Relaxed surfaces of LiInGa2 (P4/mmm)

Miller indices refer to the conventional cell with roughly a = 4.2 Å, c = 4.4 Å. A slab's termination, or an adsorbate's site, needn't be the most stable one. Unless it was free, the lattice is the bulk crystal's, which may come from another functional.

A (111) slab (14 Ga, 7 In and 7 Li atoms), relaxed in r2SCAN:
28
Lattice="5.9138 0 0 2.9569 5.1386 0 0 0 28.8499" pbc="T T F"
In 5.914 5.12 6.947
Li 2.957 5.078 7.109
Ga 4.51 2.47 7.287
Ga 7.318 2.47 7.287
Ga 1.553 0.874 9.602
Ga 4.361 0.874 9.602
In 2.957 3.492 9.576
Li 5.914 3.485 9.729
Li 2.957 1.702 12.01
In 5.914 1.695 11.999
Ga 4.397 4.263 12.07
Ga 7.431 4.263 12.07
In 2.957 0.034 14.425
Li 5.914 0.034 14.425
Ga 4.435 2.603 14.425
Ga 7.392 2.603 14.425
Ga 1.44 0.944 16.78
Ga 4.474 0.944 16.78
Li 5.914 3.504 16.84
In 2.957 3.512 16.851
Li 2.957 1.722 19.121
Ga 4.51 4.333 19.248
Ga 7.318 4.333 19.248
In 5.914 1.715 19.274
Ga 4.361 2.737 21.563
Ga 7.467 2.737 21.563
Li 5.914 0.129 21.741
In 2.957 0.086 21.903

A (001) slab (8 Ga, 4 In and 4 Li atoms), relaxed in r2SCAN with the first 8 atoms held:
16
Lattice="4.1817 0 0 0 4.1817 0 0 0 29.0492" pbc="T T F"
Li 0 0 11.373
In 2.091 2.091 11.373
Ga 2.091 0 13.474
Ga 0 2.091 13.474
Li 0 0 15.575
In 2.091 2.091 15.575
Ga 2.091 0 17.677
Ga 0 2.091 17.677
In 2.091 2.091 7.106
Li 0 0 7.317
Ga 2.091 0 9.275
Ga 0 2.091 9.275
Li 0 0 19.698
In 2.091 2.091 19.801
Ga 2.091 0 21.98
Ga 0 2.091 21.98
